Relaxed structures from a DFT study of an N vacancy near the interface of Si4O5N2 on Si(001)

They can include metastable forms and reference structures, such as a clean host or a free molecule. Learned potentials proposed many of the starting structures, and made any amorphous part.

A periodic cell (H6N21O54Si154, charge -1), relaxed in r2SCAN:
235
Lattice="11.5491 0 0 0 11.5491 0 -0.5436 -0.5228 28.8671" pbc="T T T"
O 10.917 7.277 0.151
O 0.407 11.342 0.293
O 3.315 11.32 0.318
Si 10.311 11.413 0.491
Si 2.202 3.557 0.643
Si 9.309 3.843 0.568
O 5.169 6.02 0.59
Si 4.587 7.529 0.648
Si 4.958 11.248 0.624
Si 5.205 3.284 0.822
Si 9.472 7.439 0.99
Si 2.284 7.581 1.002
Si 1.857 11.345 1.115
Si 9.564 1.782 1.802
O 5.552 8.064 1.847
Si 9.557 9.569 1.949
Si 5.479 5.231 2.04
Si 1.796 5.521 2.015
Si 5.489 1.454 2.129
Si 1.841 1.823 2.221
Si 9.38 5.514 2.227
Si 5.537 9.657 2.289
Si 1.825 9.413 2.37
Si 7.587 1.711 3.258
Si 11.355 1.848 3.402
Si 7.394 5.596 3.421
Si 11.406 5.553 3.424
Si 7.622 9.64 3.385
Si 3.65 5.552 3.503
Si 11.341 9.44 3.503
Si 3.697 1.717 3.625
Si 3.689 9.557 3.739
Si 7.495 3.637 4.735
Si 7.497 7.601 4.71
Si 7.583 -0.079 4.812
Si 11.355 7.49 4.815
Si 11.358 11.433 4.771
Si 3.695 3.676 4.913
Si 11.374 3.692 4.851
Si 3.696 7.503 4.877
Si 3.637 11.439 5.048
Si 9.405 7.521 6.141
Si 1.738 3.669 6.232
Si 5.64 3.659 6.215
Si 9.412 3.688 6.162
Si 1.733 7.521 6.194
Si 5.636 7.544 6.192
Si 1.657 11.418 6.244
Si 5.656 11.412 6.216
Si 9.475 11.43 6.189
Si 9.413 5.615 7.543
Si 1.702 9.466 7.54
Si 9.438 9.469 7.514
Si 5.62 1.75 7.59
Si 1.707 1.761 7.6
Si 9.447 1.779 7.569
Si 1.736 5.609 7.581
Si 5.641 5.609 7.557
Si 5.609 9.474 7.557
Si 3.662 1.725 8.899
Si 7.531 1.747 8.944
Si 3.689 5.604 8.92
Si 11.345 5.617 8.933
Si 3.64 9.488 8.882
Si 7.531 9.481 8.916
Si 11.349 9.475 8.912
Si 11.355 1.766 8.959
Si 7.527 5.614 8.955
Si 3.662 3.629 10.248
Si 3.645 7.574 10.248
Si -0.186 -0.169 10.322
Si 3.65 -0.169 10.297
Si 7.519 -0.167 10.33
Si -0.188 3.678 10.3
Si 7.514 3.665 10.285
Si -0.187 7.574 10.28
Si 7.522 7.569 10.283
Si 1.758 3.64 11.638
Si 5.57 3.631 11.612
Si 9.429 3.633 11.634
Si 5.563 7.636 11.598
Si 9.449 7.594 11.638
Si 1.749 -0.172 11.703
Si 5.561 -0.162 11.678
Si 9.447 -0.162 11.703
Si 1.739 7.544 11.654
Si 5.465 5.643 12.789
Si 9.454 5.604 12.859
Si 1.726 5.569 12.958
Si 5.588 1.743 13.069
Si 1.722 1.753 13.089
Si 9.437 1.753 13.088
Si 1.794 9.45 13.077
Si 5.599 9.504 13.097
Si 9.436 9.482 13.088
Si 7.429 5.708 13.971
Si -0.232 5.464 14.27
Si 3.662 5.666 14.301
Si 3.666 1.812 14.446
Si -0.152 9.411 14.398
Si -0.209 1.724 14.501
Si 7.515 1.706 14.476
Si 3.703 9.451 14.524
Si 7.522 9.591 14.502
Si 7.359 3.874 15.35
Si 7.425 7.474 15.464
Si -0.203 7.381 15.557
Si -0.177 -0.265 15.825
Si 3.75 -0.104 15.816
Si 3.599 3.81 15.751
Si -0.289 3.665 15.879
Si 3.684 7.466 15.872
Si 7.666 -0.126 16.117
Si 9.321 7.202 16.68
Si 5.606 4.445 16.812
Si 9.079 4.008 16.861
Si 5.738 6.797 16.934
Si 1.623 6.904 16.944
Si 1.763 0.148 17.032
H 1.734 1.646 17.057
Si 1.693 4.393 17.066
Si 5.604 -0.048 17.307
N 9.296 5.598 17.499
Si 9.761 -0.29 17.57
O 8.339 2.844 17.849
O 5.36 10.1 18.187
O 1.331 7.86 18.271
N 5.678 1.337 18.437
O 6.01 3.953 18.367
O 1.989 3.694 18.538
O 6.233 7.014 18.493
O 9.836 9.919 18.513
O 10.183 0.936 18.613
Si 6.915 2.626 18.626
Si 9.762 6.351 18.963
Si 1.856 -0.073 19.37
O -0.366 5.629 19.397
Si 4.453 9.927 19.542
N 3.577 -0.118 19.625
O 3.431 8.662 19.562
Si 9.582 8.661 19.553
Si 1.825 8.378 19.718
Si 4.552 1.31 19.791
Si 7.129 7.062 19.85
N 1.038 1.469 19.941
Si 1.911 3.027 20.015
N 7.884 8.633 19.968
Si 10.863 1.26 20.068
O 7.386 2.343 20.14
N 8.483 5.949 20.076
N 1.204 9.988 20.099
N 3.477 2.509 20.572
O 1.42 7.112 20.731
O 7.59 -0.292 20.769
Si 0.458 5.738 20.79
O 5.482 9.677 20.764
O 10.14 2.472 20.875
O 1.293 4.296 20.934
H 6.146 6.858 20.917
O 10.645 -0.016 21.028
O 10.431 8.991 20.977
Si 7.094 9.73 21.002
Si 7.053 1.177 21.235
Si -0.053 10.184 21.266
N 5.37 1.14 21.353
Si 9.012 5.649 21.674
N 10.75 5.875 22.002
H 2.896 0.518 22.11
Si 3.881 1.602 22.073
Si 9.255 2.667 22.242
O 8.64 4.156 22.186
O 8.002 1.644 22.462
O 8.099 6.662 22.562
O 7.372 9.263 22.551
O 0.641 10.381 22.726
Si 7.253 7.823 23.286
O 5.655 7.463 23.355
O 10.188 2.446 23.542
O 3.963 2.053 23.645
H 1.266 4.727 23.716
Si 10.968 6.165 23.689
O 10.837 7.75 24.069
Si 1.05 10.907 24.213
H 7.075 4.41 24.301
N 0.869 5.46 24.29
O 3.24 8.107 24.342
O 2.558 -0.066 24.419
O 9.666 5.541 24.45
O 0.092 0.58 24.654
Si 4.725 7.529 24.676
Si 3.618 1.058 24.925
Si 10.499 1.682 24.926
N 7.852 7.761 24.898
N 7.122 4.958 25.149
N 0.896 9.5 25.172
Si 8.398 6.095 25.293
Si 10.925 8.758 25.342
O 4.955 0.297 25.427
O 4.618 6.038 25.352
O 9.806 9.92 25.418
O 9.223 0.927 25.582
Si 2.213 8.505 25.556
N 5.397 8.627 25.818
Si 1.354 5.549 25.945
O 10.989 2.807 25.967
Si 7.08 8.838 26.019
N 7.292 10.56 26.02
O 3.055 1.963 26.141
Si 5.747 5.152 26.148
O 1.818 7.074 26.207
Si 8.921 11.023 26.229
O 2.49 4.478 26.382
Si 5.959 -0.073 26.662
O 10.884 7.919 26.72
O 2.982 9.367 26.675
N 5.113 3.683 26.788
N 8.877 6.156 26.924
Si 3.418 3.303 27.013
N 0.015 5.259 26.997
Si 4.483 9.1 27.177
O 6.515 1.305 27.315
Si -0.388 3.623 27.342
O 6.302 6.04 27.4
Si 10.464 6.509 27.412
O 7.475 8.384 27.537
O 9.248 11.02 27.822
Si 6.093 2.764 27.926
Si 7.638 6.796 27.93
N 5.121 10.542 27.883
O 0.737 2.832 28.181
O 4.414 7.886 28.225
O 9.908 3.604 28.331
O 7.446 3.462 28.471
H 1.216 7.302 28.515
N 3.201 2.999 28.726

A periodic cell (H6N21O54Si154, net moment 1 μB), relaxed in r2SCAN:
235
Lattice="11.5491 0 0 0 11.5491 0 -0.5436 -0.5228 28.8671" pbc="T T T"
O 10.915 7.276 0.156
O 0.405 11.347 0.299
O 3.314 11.324 0.322
Si 10.31 11.415 0.496
Si 2.201 3.557 0.649
Si 9.307 3.841 0.564
O 5.165 6.022 0.593
Si 4.957 11.249 0.624
Si 4.584 7.532 0.652
Si 5.201 3.283 0.823
Si 9.471 7.441 0.994
Si 2.281 7.585 1.005
Si 1.856 11.349 1.118
Si 9.565 1.786 1.806
O 5.548 8.066 1.854
Si 5.479 5.232 2.039
Si 1.798 5.525 2.018
Si 9.556 9.572 1.953
Si 5.49 1.455 2.133
Si 1.843 1.825 2.228
Si 9.383 5.513 2.225
Si 5.537 9.661 2.29
Si 1.825 9.418 2.373
Si 7.587 1.717 3.261
Si 11.356 1.856 3.406
Si 7.395 5.6 3.418
Si 11.407 5.559 3.425
Si 7.621 9.647 3.388
Si 3.652 5.558 3.504
Si 11.342 9.448 3.507
Si 3.7 1.721 3.629
Si 3.69 9.564 3.741
Si 7.498 3.645 4.734
Si 7.499 7.606 4.707
Si 7.583 -0.071 4.816
Si 11.357 7.497 4.814
Si 11.36 11.442 4.776
Si 3.698 3.683 4.914
Si 11.377 3.7 4.854
Si 3.698 7.51 4.876
Si 3.639 11.446 5.052
Si 9.407 7.53 6.14
Si 9.476 -0.11 6.191
Si 1.742 3.679 6.233
Si 5.643 3.668 6.215
Si 9.415 3.697 6.162
Si 1.736 7.531 6.192
Si 5.639 7.553 6.19
Si 1.661 11.43 6.249
Si 5.657 11.424 6.221
Si 9.416 5.625 7.542
Si 1.705 9.476 7.541
Si 9.441 9.478 7.514
Si 1.712 1.775 7.605
Si 5.622 1.764 7.594
Si 9.451 1.79 7.57
Si 1.741 5.621 7.58
Si 5.646 5.62 7.555
Si 5.613 9.483 7.557
Si 3.666 1.747 8.909
Si 7.534 1.76 8.945
Si 3.694 5.622 8.919
Si 11.35 5.628 8.929
Si 3.644 9.502 8.881
Si 7.534 9.492 8.916
Si 11.352 9.486 8.91
Si 11.358 1.779 8.96
Si 7.53 5.625 8.952
Si 3.653 7.591 10.249
Si -0.181 -0.158 10.319
Si 3.654 -0.153 10.295
Si 7.521 -0.155 10.327
Si -0.184 3.693 10.3
Si 3.668 3.658 10.259
Si 7.517 3.679 10.284
Si -0.18 7.584 10.275
Si 7.526 7.58 10.28
Si 9.432 3.645 11.631
Si 1.757 3.658 11.646
Si 5.581 3.655 11.623
Si 9.455 7.604 11.631
Si 5.572 7.651 11.603
Si 1.754 -0.155 11.698
Si 5.563 -0.144 11.674
Si 9.451 -0.147 11.695
Si 1.744 7.559 11.653
Si 5.484 5.667 12.813
Si 9.461 5.618 12.855
Si 1.735 5.591 12.969
Si 1.728 1.768 13.088
Si 5.588 1.76 13.064
Si 9.44 1.766 13.081
Si 1.806 9.466 13.069
Si 5.599 9.524 13.093
Si 9.443 9.493 13.075
Si 7.454 5.727 13.995
Si -0.234 5.47 14.274
Si 3.671 5.675 14.313
Si 3.67 1.819 14.446
Si -0.145 9.438 14.383
Si -0.206 1.737 14.491
Si 7.516 1.722 14.462
Si 3.709 9.467 14.526
Si 7.532 9.622 14.489
Si 7.36 3.881 15.355
Si -0.136 7.409 15.545
Si 7.413 7.522 15.485
Si -0.171 -0.244 15.816
Si 3.749 -0.094 15.819
Si 3.605 3.812 15.755
Si -0.284 3.667 15.882
Si 3.7 7.482 15.877
Si 7.656 -0.093 16.105
Si 9.371 7.118 16.571
Si 5.609 4.445 16.82
Si 9.079 3.992 16.862
Si 1.763 0.153 17.034
Si 5.738 6.798 16.951
Si 1.657 6.89 16.962
H 1.736 1.651 17.064
Si 1.701 4.38 17.076
Si 5.601 -0.039 17.31
Si 9.743 -0.276 17.531
N 9.299 5.614 17.484
O 8.346 2.856 17.872
O 5.372 10.101 18.184
O 1.332 7.841 18.278
N 5.677 1.343 18.439
O 6.018 3.96 18.373
O 9.777 9.884 18.413
O 1.977 3.681 18.545
O 6.252 6.998 18.502
O 10.169 0.913 18.607
Si 6.913 2.627 18.64
Si 9.756 6.308 18.977
Si 1.858 -0.084 19.37
O 11.182 5.631 19.411
O 3.442 8.649 19.544
Si 9.543 8.67 19.498
Si 4.457 9.921 19.535
N 3.58 -0.126 19.613
Si 1.84 8.363 19.721
Si 4.548 1.306 19.795
N 1.026 1.449 19.943
Si 7.127 7.046 19.872
Si 1.901 3.009 20.024
N 7.873 8.624 19.966
Si 10.852 1.231 20.067
N 8.491 5.934 20.089
N 1.217 9.971 20.091
O 7.382 2.339 20.15
N 3.467 2.495 20.574
O 1.43 7.098 20.734
O 7.584 -0.3 20.763
Si 0.463 5.728 20.81
O 5.478 9.665 20.762
O 10.13 2.437 20.88
O 1.283 4.28 20.937
H 6.139 6.834 20.929
O 10.451 8.942 20.881
O 10.626 -0.066 20.998
Si 7.087 9.726 21.009
Si 7.047 1.167 21.243
Si -0.052 10.149 21.244
N 5.365 1.13 21.352
Si 9.016 5.635 21.698
N 10.752 5.871 22.011
H 2.894 0.497 22.102
Si 3.874 1.586 22.078
O 8.64 4.139 22.186
Si 9.251 2.648 22.252
O 7.996 1.628 22.469
O 7.377 9.252 22.548
O 8.091 6.66 22.554
O 0.619 10.343 22.711
Si 7.249 7.817 23.296
O 5.653 7.462 23.355
O 10.185 2.441 23.547
O 3.952 2.039 23.645
H 1.222 4.683 23.746
Si 10.966 6.162 23.703
O 10.828 7.747 24.069
Si 1.041 10.888 24.199
H 7.069 4.399 24.309
N 0.866 5.455 24.295
O 3.237 8.104 24.341
O 2.548 -0.078 24.405
O 9.654 5.536 24.445
O 0.081 0.562 24.625
Si 4.721 7.526 24.679
Si 3.606 1.043 24.927
Si 10.503 1.671 24.93
N 7.85 7.755 24.902
N 7.115 4.954 25.153
N 0.892 9.489 25.166
Si 8.392 6.087 25.302
Si 10.92 8.752 25.347
O 4.946 0.285 25.425
O 4.613 6.034 25.354
O 9.803 9.915 25.425
O 9.227 0.923 25.591
Si 2.211 8.499 25.557
N 5.395 8.624 25.82
O 11.014 2.792 25.965
Si 1.352 5.543 25.953
Si 7.077 8.835 26.023
N 7.289 10.558 26.02
O 3.047 1.952 26.141
Si 5.74 5.148 26.152
O 1.816 7.068 26.209
Si 8.918 11.019 26.235
O 2.484 4.468 26.382
Si 5.955 -0.075 26.661
O 10.883 7.909 26.721
O 2.978 9.364 26.674
N 5.106 3.678 26.789
N 8.874 6.149 26.93
Si 3.413 3.293 27.013
N 0.012 5.251 27.002
Si 4.478 9.1 27.178
O 6.511 1.304 27.311
Si -0.388 3.612 27.342
O 6.298 6.038 27.402
Si 10.462 6.502 27.418
O 7.474 8.381 27.539
O 9.242 11.017 27.829
Si 6.088 2.76 27.927
Si 7.633 6.793 27.935
N 5.118 10.542 27.884
O 0.73 2.827 28.194
O 4.412 7.888 28.23
O 9.895 3.587 28.313
O 7.436 3.461 28.481
H 1.213 7.307 28.519
N 3.197 2.995 28.728

A periodic cell (H6N21O54Si154, charge +1), relaxed in r2SCAN:
235
Lattice="11.5491 0 0 0 11.5491 0 -0.5436 -0.5228 28.8671" pbc="T T T"
O 10.914 7.334 0.18
O 0.389 11.348 0.287
O 3.296 11.318 0.317
Si 10.296 11.431 0.482
Si 2.185 3.553 0.631
Si 9.294 3.858 0.598
O 5.13 6.022 0.587
Si 4.557 7.535 0.648
Si 4.936 11.25 0.633
Si 5.194 3.284 0.835
Si 9.468 7.461 1.026
Si 2.259 7.588 1.017
Si 1.837 11.347 1.113
Si 9.551 1.792 1.81
O 5.559 8.075 1.815
Si 5.456 5.242 2.037
Si 1.774 5.518 2.009
Si 9.535 9.598 1.96
Si 5.475 1.456 2.138
Si 1.822 1.827 2.217
Si 9.357 5.528 2.249
Si 5.523 9.659 2.287
Si 1.802 9.423 2.377
Si 7.572 1.719 3.264
Si 11.342 1.856 3.407
Si 7.366 5.612 3.426
Si 11.391 5.555 3.428
Si 7.601 9.656 3.393
Si 3.627 5.555 3.499
Si 11.322 9.459 3.511
Si 3.678 1.722 3.623
Si 3.674 9.559 3.735
Si 7.479 3.648 4.734
Si 7.479 7.613 4.71
Si 7.567 -0.064 4.822
Si 11.338 7.498 4.807
Si 11.349 11.448 4.782
Si 3.681 3.682 4.91
Si 11.363 3.698 4.858
Si 3.678 7.506 4.87
Si 3.625 11.444 5.044
Si 9.391 7.528 6.135
Si 9.463 -0.108 6.193
Si 1.73 3.676 6.234
Si 5.625 3.666 6.214
Si 9.398 3.695 6.161
Si 1.716 7.53 6.182
Si 5.619 7.553 6.184
Si 1.652 11.432 6.249
Si 5.638 11.425 6.22
Si 5.629 5.621 7.55
Si 9.402 5.623 7.538
Si 1.69 9.471 7.528
Si 5.597 9.479 7.548
Si 9.429 9.474 7.507
Si 1.708 1.775 7.611
Si 5.606 1.763 7.596
Si 9.437 1.79 7.572
Si 1.726 5.623 7.572
Si 3.66 1.747 8.925
Si 7.518 1.755 8.945
Si 3.676 5.626 8.912
Si 7.514 5.623 8.945
Si 11.337 5.623 8.922
Si 3.627 9.49 8.863
Si 7.521 9.484 8.904
Si 11.342 9.479 8.9
Si 11.35 1.774 8.958
Si 3.638 7.593 10.245
Si -0.19 -0.169 10.309
Si 3.638 -0.181 10.281
Si 7.506 -0.168 10.317
Si -0.19 3.69 10.294
Si 3.66 3.673 10.262
Si 7.502 3.678 10.278
Si -0.189 7.579 10.265
Si 7.514 7.576 10.273
Si 9.421 3.639 11.616
Si 1.75 3.652 11.646
Si 5.574 3.683 11.629
Si 9.448 7.596 11.619
Si 5.561 7.657 11.595
Si 1.745 -0.187 11.689
Si 5.544 -0.174 11.656
Si 9.44 -0.164 11.677
Si 1.73 7.548 11.651
Si 9.471 5.608 12.84
Si 5.511 5.701 12.841
Si 5.534 1.746 13.004
Si 9.426 1.751 13.049
Si 1.74 5.584 12.972
Si 1.731 1.738 13.062
Si 1.774 9.444 13.083
Si 5.595 9.509 13.107
Si 9.431 9.481 13.065
Si 7.496 5.78 14.019
Si -0.229 5.438 14.26
Si 3.681 5.674 14.321
Si -0.202 1.689 14.438
Si 7.451 1.716 14.358
Si 3.659 1.808 14.443
Si -0.186 9.386 14.407
Si 3.688 9.438 14.52
Si 7.544 9.599 14.505
Si 7.309 3.859 15.247
Si -0.174 7.347 15.57
Si 7.515 7.529 15.592
Si -0.218 -0.268 15.812
Si 3.702 -0.126 15.805
Si -0.245 3.597 15.825
Si 3.624 3.807 15.759
Si 3.702 7.474 15.896
Si 7.595 -0.034 16.028
Si 9.074 3.791 16.669
Si 5.644 4.443 16.813
Si 9.434 7.025 16.826
Si 5.76 6.801 16.946
Si 1.711 0.171 17.011
H 1.7 1.671 17.03
Si 1.645 6.901 16.96
Si 1.719 4.384 17.075
Si 5.552 -0.071 17.279
N 9.244 5.315 17.424
Si 9.644 0.003 17.467
O 8.292 2.623 17.618
O 1.27 7.881 18.254
O 5.366 10.125 18.271
N 5.615 1.345 18.362
O 6.127 3.928 18.353
O 10.269 1.16 18.504
Si 6.929 2.523 18.496
O 6.29 7.035 18.497
O 2.06 3.72 18.556
O 9.355 10.315 18.568
Si 9.714 6.104 18.832
Si 1.796 -0.006 19.342
O 11.163 5.631 19.413
O 3.329 8.725 19.532
Si 4.337 9.987 19.536
N 3.514 -0.052 19.584
Si 4.545 1.339 19.742
Si 1.724 8.432 19.699
O 7.566 2.107 19.931
Si 7.141 7.074 19.866
Si 10.895 1.454 19.988
N 1.066 1.551 19.952
Si 1.978 3.087 20.046
Si 8.949 9.78 20.009
N 8.562 6.076 20.084
N 7.647 8.718 20.117
N 1.093 10.049 20.088
N 3.539 2.526 20.603
O 1.33 7.188 20.731
O 10.203 2.648 20.843
Si 0.443 5.77 20.809
O 7.694 11.041 20.817
O 10.56 0.144 20.887
O 1.336 4.362 20.937
H 6.153 6.768 20.907
O 5.212 9.788 20.905
O 10.15 9.321 21.013
Si 7.152 1.131 21.143
Si 6.76 9.653 21.221
N 5.474 1.116 21.253
Si -0.125 10.364 21.262
Si 9.034 5.714 21.701
N 10.755 5.896 22.029
H 3.07 0.431 22.086
Si 3.988 1.569 22.066
O 8.603 4.204 22.144
Si 9.296 2.745 22.215
O 8.097 1.628 22.338
O 8.096 6.753 22.525
O 7.129 9.269 22.732
O 0.525 10.57 22.715
O 5.615 7.324 23.398
Si 7.183 7.761 23.383
O 10.18 2.49 23.533
O 4.059 2.029 23.621
Si 10.962 6.174 23.731
H 1.234 4.711 23.766
O 10.816 7.761 24.079
Si 1.008 10.989 24.238
N 0.856 5.467 24.322
O 3.223 8.093 24.335
O 2.525 0 24.376
H 7.072 4.369 24.372
O 9.628 5.549 24.438
O 0.071 0.655 24.727
Si 4.684 7.488 24.721
Si 3.624 1.074 24.919
N 7.832 7.737 24.95
Si 10.446 1.736 24.952
N 0.875 9.532 25.116
N 7.105 4.962 25.188
Si 10.904 8.789 25.342
O 4.928 0.279 25.439
O 4.579 6.019 25.426
Si 8.391 6.078 25.351
O 9.786 9.952 25.392
O 9.161 0.945 25.541
Si 2.191 8.537 25.533
N 5.373 8.614 25.825
O 10.875 2.878 25.992
Si 1.35 5.578 25.981
N 7.268 10.553 26.028
O 3.044 2.01 26.095
Si 7.052 8.833 26.058
Si 5.734 5.148 26.201
O 1.786 7.119 26.203
Si 8.892 11.042 26.22
O 2.484 4.51 26.417
O 2.961 9.419 26.632
Si 5.937 -0.08 26.679
O 10.862 7.962 26.726
N 5.107 3.675 26.812
Si 3.408 3.316 27.024
N 0.008 5.299 27.025
N 8.882 6.164 26.965
Si 4.443 9.109 27.175
O 6.496 1.297 27.321
Si -0.411 3.666 27.374
O 6.302 6.044 27.439
Si 10.466 6.554 27.446
O 7.455 8.389 27.571
O 9.244 -0.496 27.804
Si 6.09 2.755 27.948
N 5.1 10.535 27.891
Si 7.633 6.803 27.974
O 0.739 2.844 28.145
O 4.335 7.883 28.203
O 9.931 3.662 28.415
O 7.46 3.447 28.457
H 1.211 7.316 28.524
N 3.192 2.982 28.727

A periodic cell (H6N21O54Si154, charge +1), relaxed in r2SCAN:
235
Lattice="11.5491 0 0 0 11.5491 0 -0.5436 -0.5228 28.8671" pbc="T T T"
O 10.908 7.269 0.155
O 0.398 11.35 0.3
O 3.308 11.325 0.321
Si 10.304 11.414 0.496
Si 9.299 3.836 0.559
O 5.163 6.023 0.594
Si 4.95 11.248 0.62
Si 2.195 3.556 0.652
Si 4.581 7.532 0.653
Si 5.195 3.281 0.821
Si 9.464 7.439 0.992
Si 2.277 7.588 1.004
Si 1.85 11.351 1.117
Si 9.559 1.785 1.808
O 5.541 8.067 1.858
Si 5.474 5.231 2.038
Si 1.792 5.528 2.017
Si 9.552 9.573 1.954
Si 5.484 1.455 2.133
Si 1.838 1.826 2.232
Si 9.378 5.511 2.222
Si 5.531 9.663 2.289
Si 1.82 9.421 2.374
Si 7.581 1.72 3.261
Si 11.351 1.859 3.408
Si 7.391 5.602 3.416
Si 11.402 5.563 3.423
Si 7.615 9.652 3.388
Si 3.647 5.562 3.503
Si 11.338 9.454 3.509
Si 3.696 1.725 3.63
Si 3.685 9.57 3.742
Si 7.492 3.649 4.734
Si 7.494 7.61 4.705
Si 7.576 -0.065 4.82
Si 11.352 7.501 4.813
Si 11.357 11.449 4.781
Si 3.694 3.689 4.912
Si 11.373 3.706 4.854
Si 3.693 7.515 4.874
Si 3.634 11.451 5.054
Si 9.402 7.537 6.137
Si 9.471 -0.102 6.193
Si 1.739 3.687 6.233
Si 5.638 3.677 6.214
Si 9.41 3.704 6.16
Si 1.732 7.539 6.19
Si 5.634 7.561 6.187
Si 5.649 11.433 6.228
Si 1.659 -0.109 6.256
Si 9.412 5.633 7.539
Si 1.703 9.482 7.541
Si 9.436 9.484 7.511
Si 1.713 1.79 7.612
Si 5.614 1.778 7.601
Si 9.446 1.8 7.571
Si 1.738 5.63 7.579
Si 5.64 5.629 7.553
Si 5.608 9.488 7.558
Si 3.662 1.773 8.93
Si 7.528 1.77 8.947
Si 3.69 5.637 8.92
Si 7.526 5.634 8.948
Si 11.346 5.637 8.925
Si 3.64 9.511 8.884
Si 7.53 9.499 8.913
Si 11.348 9.494 8.907
Si 11.355 1.789 8.96
Si -0.183 -0.149 10.314
Si 3.651 -0.143 10.295
Si 7.516 -0.148 10.324
Si -0.189 3.705 10.299
Si 3.663 3.693 10.287
Si 7.51 3.692 10.283
Si -0.183 7.593 10.271
Si 3.651 7.599 10.255
Si 7.521 7.586 10.277
Si 9.427 3.648 11.626
Si 5.59 3.68 11.644
Si 9.452 7.614 11.624
Si 5.574 7.664 11.609
Si 1.75 -0.14 11.694
Si 5.56 -0.134 11.671
Si 9.449 -0.138 11.686
Si 1.737 3.683 11.668
Si 1.736 7.577 11.655
Si 9.458 5.625 12.844
Si 5.492 5.696 12.846
Si 1.721 5.626 12.998
Si 1.727 1.78 13.087
Si 5.579 1.768 13.06
Si 9.435 1.771 13.074
Si 1.809 9.482 13.066
Si 5.594 9.536 13.095
Si 9.44 9.501 13.064
Si 7.482 5.73 14.03
Si 11.274 5.465 14.306
Si 3.667 5.683 14.332
Si 7.508 1.719 14.446
Si 3.666 1.819 14.446
Si -0.149 9.468 14.37
Si -0.209 1.738 14.476
Si 3.706 9.481 14.53
Si 7.536 9.649 14.481
Si 7.353 3.864 15.358
Si 7.409 7.569 15.521
Si -0.075 7.455 15.564
Si -0.173 -0.229 15.812
Si 3.741 -0.087 15.826
Si 3.604 3.807 15.757
Si -0.284 3.644 15.894
Si 3.712 7.497 15.883
Si 7.639 -0.074 16.1
Si 9.416 6.973 16.43
Si 5.606 4.433 16.827
Si 9.07 3.93 16.864
Si 1.755 0.153 17.04
Si 5.735 6.784 16.965
Si 1.696 6.862 16.988
H 1.725 1.651 17.07
Si 1.705 4.355 17.085
Si 5.589 -0.038 17.318
N 9.304 5.592 17.448
Si 9.72 -0.268 17.499
O 8.338 2.833 17.893
O 5.371 10.095 18.181
O 1.333 7.819 18.282
O 9.725 9.847 18.319
N 5.663 1.339 18.448
O 6.02 3.957 18.377
O 1.968 3.658 18.549
O 6.259 6.984 18.506
O 10.153 0.885 18.603
Si 6.897 2.614 18.66
Si 9.749 6.282 18.958
Si 1.851 -0.097 19.374
O 11.179 5.644 19.403
O 3.445 8.633 19.533
Si 9.507 8.683 19.454
Si 4.454 9.911 19.533
N 3.572 -0.139 19.61
Si 1.846 8.348 19.726
Si 4.535 1.295 19.807
N 1.009 1.428 19.946
Si 7.124 7.038 19.882
Si 1.886 2.989 20.032
N 7.86 8.622 19.958
Si 10.835 1.202 20.069
N 8.499 5.933 20.076
N 1.218 9.952 20.083
O 7.363 2.336 20.168
N 3.451 2.479 20.58
O 1.431 7.083 20.733
O 7.573 -0.303 20.765
Si 0.457 5.72 20.814
O 10.456 8.903 20.803
O 5.471 9.654 20.761
O 10.113 2.404 20.882
O 1.261 4.265 20.929
H 6.134 6.817 20.932
O 10.604 -0.111 20.975
Si 7.077 9.723 21.017
Si -0.058 10.117 21.229
Si 7.032 1.16 21.259
N 5.35 1.116 21.361
Si 9.016 5.628 21.7
N 10.746 5.868 22.007
H 2.882 0.477 22.1
Si 3.857 1.571 22.09
O 8.633 4.129 22.164
Si 9.24 2.637 22.258
O 7.983 1.62 22.482
O 8.079 6.66 22.527
O 7.377 9.243 22.545
O 0.599 10.309 22.698
O 5.644 7.458 23.348
Si 7.24 7.806 23.298
O 10.175 2.445 23.55
O 3.931 2.028 23.65
Si 10.957 6.154 23.707
H 1.179 4.643 23.765
O 10.815 7.738 24.066
Si 1.027 10.87 24.189
H 7.065 4.371 24.32
N 0.855 5.445 24.292
O 3.229 8.098 24.336
O 2.532 -0.091 24.396
O 9.634 5.525 24.426
O 0.063 0.547 24.591
Si 4.712 7.519 24.677
Si 3.589 1.027 24.934
Si 10.498 1.661 24.928
N 7.843 7.742 24.899
N 7.105 4.943 25.152
N 0.881 9.477 25.16
O 4.605 6.027 25.348
Si 8.381 6.073 25.303
Si 10.909 8.742 25.349
O 4.933 0.272 25.421
O 9.793 9.905 25.427
O 9.223 0.915 25.589
Si 2.203 8.49 25.554
N 5.387 8.617 25.816
O 11.023 2.774 25.962
Si 1.344 5.533 25.952
Si 7.07 8.828 26.021
N 7.282 10.551 26.016
O 3.034 1.937 26.148
Si 5.729 5.14 26.151
O 1.808 7.058 26.203
Si 8.909 11.012 26.237
O 2.474 4.454 26.376
Si 5.946 -0.082 26.657
O 10.877 7.896 26.719
O 2.969 9.355 26.672
N 5.095 3.67 26.786
N 8.868 6.138 26.928
Si 3.403 3.283 27.013
N 0.003 5.239 27.001
Si 4.471 9.094 27.175
O 6.502 1.299 27.304
Si -0.393 3.599 27.34
O 6.29 6.032 27.397
Si 10.455 6.491 27.419
O 7.471 8.373 27.534
O 9.233 11.013 27.83
Si 6.08 2.754 27.923
Si 7.626 6.785 27.932
N 5.109 10.537 27.881
O 0.721 2.819 28.201
O 4.409 7.885 28.229
O 9.882 3.571 28.301
O 7.425 3.457 28.481
H 1.204 7.312 28.52
N 3.189 2.993 28.73
